Computed properties of KHI2 (I4/mcm)

This crystal was derived from CsHI2 (I4/mcm; itself a constructed crystal) by replacing Cs by K.

Method
Structure relaxed by r2SCAN in our DFT code. Relaxed separately: the hybrid HSE06 (VASP), PBEsol (our DFT code) and the machine-learned potential MACE-MPA-0.

Computing times, on virtual CPUs of a shared AMD EPYC server
Method | k-points | One run
r2SCAN (our DFT code) | 4×4×4 | 35 s on 1 CPU
PBEsol (our DFT code) | 4×4×4 | 13 s on 1 CPU
rSCAN (GPAW) | 4×4×4 | not given
HSE06 (VASP) | 2×2×2 | not given
sX-LDA (VASP) | 2×2×2 | not given
MACE-MPA-0 | n/a | under 1 s on 1 CPU
One run is the wall time to compute the 8-atom cell from scratch, at fixed geometry with those k-points, plus any analysis of its bands, orbitals and charges, which differs between methods. Semilocal runs correct the energies, forces and stresses of HSE06 (VASP) and sX-LDA (VASP) for a coarse k-mesh, and a single run's time leaves them out.

Spin-orbit coupling is left out of the properties listed below, though the crystal holds I. The formation energy's elemental references include the I2 molecule. The HSE06 k-mesh is coarse, which can put its gap about 0.05 eV off.

Properties
Property | r2SCAN | HSE06 | PBEsol | MACE-MPA-0
Band gap (eV) | 4.21 | 4.69 | 3.76 | n/a
Formation energy (eV/atom) | −0.971 | −0.863 | −0.913 | −0.886
Volume per atom (Å³) | 34.98 | 36.13 | 33.60 | 35.72
Mean static permittivity | 9.8 | n/a | 8.9 | n/a
Bulk modulus (GPa) | n/a | 9 | 11 | n/a
Harmonic-mean electron mass (m_e) | 0.775 | 0.305 | n/a | n/a
Harmonic-mean hole mass (m_e) | 0.79 | 0.79 | 0.70 | n/a
Long-wavelength refractive index | 1.82 | n/a | 1.91 | n/a

In r2SCAN the valence edge is mainly I p. Local-orbital PBEsol+D3(BJ) in the program SIESTA disagrees on the volume per atom, giving 31.02 Å³.

Stability
At 0 K, r2SCAN finds no imaginary vibration at the zone centre, though MACE-MPA-0 finds almost no stiffness against one strain.

Structure
The crystal is tetragonal (I4/mcm). Its primitive cell in POSCAR format:
KHI2
1.0
-4.0223 4.0223 4.3236
4.0223 -4.0223 4.3236
4.0223 4.0223 -4.3236
H I K
2 4 2
Direct
0 0.5 0.5
0.5 0 0.5
0.1681 0.6681 0.8362
0.8319 0.3319 0.1638
0.6681 0.8319 0.5
0.3319 0.1681 0.5
0.75 0.75 0
0.25 0.25 0